Relaxed structures from a DFT study of the aqueous cleavage of the In-N bond of [In(OH)3-NH2]⁻ (a cluster model of InN in an alkali) by water; 3 further explicit waters, hydrolysis

They can include metastable forms and fragments. Learned potentials proposed many of the starting structures.

The reactants' complex (13 H, 1 In, 1 N and 7 O atoms, charge -1, singlet), relaxed in B3LYP-D4 in a continuum of water:
22
pbc="F F F"
O -1.312 0.208 1.43
In -1.032 0.126 -0.674
O -2.641 0.712 -1.891
O -1.262 -2.013 -0.811
N -0.498 2.383 -0.477
O 2.599 0.951 0.22
O 0.731 -2.843 0.831
O 0.9 -0.018 -1.541
O 1.194 -0.39 2.242
H -1.791 -0.59 1.703
H -3.069 -0.08 -2.248
H -2.124 -2.271 -0.453
H 0.33 2.516 0.109
H -1.258 2.923 -0.056
H 3.481 0.598 0.033
H -0.293 2.808 -1.385
H -0.019 -2.566 0.235
H 0.943 -2.033 1.342
H 1.998 0.564 -0.493
H 1.102 -0.951 -1.706
H 1.758 0.09 1.594
H 0.263 -0.124 1.996

The products' complex (13 H, 1 In, 1 N and 7 O atoms, charge -1, singlet), relaxed in B3LYP-D4 in a continuum of water:
22
pbc="F F F"
O 0.112 1.193 1.289
In -1.621 0.82 0.192
O -3.122 1.919 1.11
O -1.349 1.243 -1.832
N 1.777 -1.377 1.512
O 2.17 1.441 -0.509
O 0.881 -0.196 -2.427
O 0.372 -2.306 -0.689
O -2.012 -1.221 0.061
H -0.022 1.967 1.858
H -3.934 1.853 0.586
H -1.184 2.19 -1.954
H 2.77 -1.165 1.393
H 1.69 -1.905 2.383
H 1.452 1.4 0.172
H 1.826 0.869 -1.23
H 0.058 0.341 -2.282
H 0.741 -0.993 -1.859
H 0.94 -2.043 0.093
H 1.288 -0.483 1.641
H -2.303 -1.563 0.919
H -0.53 -1.982 -0.428

A reactant or product on its own (4 H, 1 In and 4 O atoms, charge -1, singlet), relaxed in B3LYP-D4 in a continuum of water:
9
pbc="F F F"
O 0.331 -0.815 1.887
In -0.004 -0.002 0.001
O -1.171 -1.363 -1.057
O -0.893 1.859 0.279
O 1.724 0.317 -1.116
H 0.765 -0.154 2.447
H -1.93 -1.623 -0.514
H -0.938 2.319 -0.573
H 2.116 -0.537 -1.353
